Relaxed crystal structures

La23Pt7Cd4 (P63mc), relaxed in r2SCAN:
{"group": "P6_3mc", "cell": {"a": 10.241, "c": 23.332}, "sites": [["La", "2a", 0, 0, 0], ["La", "2b", "1/3", "2/3", 0.1542], ["La", "6c", 0.1284, 0.8716, 0.1416], ["La", "6c", 0.1994, 0.8006, 0.2912], ["La", "6c", 0.2053, 0.7947, 0.4528], ["La", "6c", 0.2051, 0.7949, 0.7272], ["La", "6c", 0.2111, 0.7889, 0.9984], ["La", "6c", 0.458, 0.542, 0.8622], ["La", "6c", 0.46, 0.54, 0.5921], ["Pt", "2b", "1/3", "2/3", 0.3692], ["Pt", "6c", 0.1419, 0.8581, 0.5697], ["Pt", "6c", 0.4791, 0.5209, 0.2204], ["Cd", "2a", 0, 0, 0.2563], ["Cd", "6c", 0.1054, 0.8946, 0.8697]]}

Ti6PtCd (Pm-3), relaxed in r2SCAN:
{"group": "Pm-3", "cell": {"a": 5.11}, "sites": [["Pt", "1a", 0, 0, 0], ["Cd", "1b", 0.5, 0.5, 0.5], ["Ti", "6f", 0.2396, 0, 0.5]]}

Ti3Cd (Pm-3n), relaxed in r2SCAN:
{"group": "Pm-3n", "cell": {"a": 5.207}, "sites": [["Ti", "6c", 0.25, 0, 0.5], ["Cd", "2a", 0, 0, 0]]}

Nb6PtCd (Pm-3), relaxed in r2SCAN:
{"group": "Pm-3", "cell": {"a": 5.222}, "sites": [["Pt", "1a", 0, 0, 0], ["Cd", "1b", 0.5, 0.5, 0.5], ["Nb", "6f", 0.2431, 0, 0.5]]}

Zr6PtCd (Pm-3), relaxed in r2SCAN:
{"group": "Pm-3", "cell": {"a": 5.526}, "sites": [["Pt", "1a", 0, 0, 0], ["Cd", "1b", 0.5, 0.5, 0.5], ["Zr", "6f", 0.2425, 0, 0.5]]}

Zr3Pt (Pm-3n), relaxed in r2SCAN:
{"group": "Pm-3n", "cell": {"a": 5.442}, "sites": [["Zr", "6c", 0.25, 0, 0.5], ["Pt", "2a", 0, 0, 0]]}

Zr6PtCd (F4132), relaxed in r2SCAN:
{"group": "F4_132", "cell": {"a": 11.064}, "sites": [["Pt", "8a", 0, 0, 0], ["Cd", "8b", 0.5, 0.5, 0.5], ["Zr", "48g", 0.125, 0.0052, 0.2448]]}

Hf6PtCd (F4132), relaxed in r2SCAN:
{"group": "F4_132", "cell": {"a": 10.929}, "sites": [["Pt", "8a", 0, 0, 0], ["Cd", "8b", 0.5, 0.5, 0.5], ["Hf", "48g", 0.125, 0.0051, 0.2449]]}

Sc6PtCd (F4132), relaxed in r2SCAN:
{"group": "F4_132", "cell": {"a": 11.084}, "sites": [["Pt", "8a", 0, 0, 0], ["Cd", "8b", 0.5, 0.5, 0.5], ["Sc", "48g", 0.125, 0.0063, 0.2437]]}

Th6PtCd2 (P-62m), relaxed in r2SCAN:
{"group": "P-62m", "cell": {"a": 8.985, "c": 3.709}, "sites": [["Th", "3f", 0.2552, 0, 0], ["Th", "3g", 0.5948, 0, 0.5], ["Pt", "1b", 0, 0, 0.5], ["Cd", "2c", "1/3", "2/3", 0]]}
